Relaxed point defects in Ag2CdGeTeSe3 (Cm)

Each is one defect in a periodic cell, named by the atoms that it adds and removes. Nearby atoms may have rearranged, and its site needn't be the most stable one. Unless it was free, the lattice is the bulk crystal's, which may come from another functional.

One Ag vacancy (Ag15Cd8Ge8Se24Te8), relaxed in r2SCAN+rVV10:
63
Lattice="-8.5285 -8.3579 -0.0331 8.5285 -8.3579 0.0331 -25.3846 0 12.1202" pbc="T T T"
Ag -4.173 -10.628 0.002
Ag -4.379 -6.175 0.137
Ag 4.473 -6.043 0.148
Se -1.864 -14.896 1.387
Se -6.393 -10.6 1.438
Se -2.028 -10.277 1.446
Se -6.659 -5.968 1.356
Se 2.173 -10.588 1.515
Se -2.136 -6.47 1.463
Se 2.185 -6.052 1.486
Se -2.085 -1.926 1.495
Cd -2.09 -12.632 2.794
Cd -6.454 -8.231 2.772
Ge -6.443 -12.497 2.899
Ge -2.213 -8.385 2.907
Ge -10.718 -8.34 2.871
Cd 2.117 -8.321 2.945
Ge -6.462 -4.174 2.888
Cd -2.132 -4.198 2.917
Se -8.367 -12.552 4.306
Se -12.646 -8.351 4.287
Se -4.184 -8.367 4.253
Se -8.393 -4.119 4.301
Te -12.972 -12.572 4.511
Te -8.695 -8.385 4.522
Te -17.262 -8.307 4.502
Te -12.906 -4.169 4.451
Ag -12.59 -6.415 6.046
Ag -8.354 -6.082 6.006
Ag -12.653 -1.907 6.039
Ag -12.624 -14.865 6.058
Ag -16.924 -10.571 6.06
Ag -8.316 -10.639 6.091
Ag -12.599 -10.296 6.052
Ag -16.863 -6.061 6.119
Se -14.811 -14.849 7.547
Se -14.794 -10.261 7.549
Se -19.076 -6.078 7.55
Se -19.091 -10.586 7.579
Se -10.501 -10.638 7.591
Se -14.744 -6.45 7.576
Se -10.497 -6.057 7.573
Se -14.777 -1.973 7.63
Cd -14.823 -12.553 8.965
Ge -19.182 -12.518 9
Ge -23.39 -8.381 8.99
Ge -14.902 -8.364 9.024
Cd -10.517 -8.343 9.003
Ge -19.127 -4.179 9.028
Cd -18.964 -8.331 9.068
Cd -14.901 -4.228 9.129
Se -21.084 -12.599 10.436
Se -25.316 -8.4 10.395
Se -21.097 -4.2 10.382
Te -29.887 -8.365 10.544
Se -16.727 -8.104 10.495
Te -21.359 -8.293 10.618
Te -25.659 -4.137 10.57
Te -25.737 -12.855 10.707
Ag -25.242 -10.495 11.967
Ag -25.344 -1.804 12.021
Ag -21.042 -10.593 12.106
Ag -25.322 -6.413 12.107
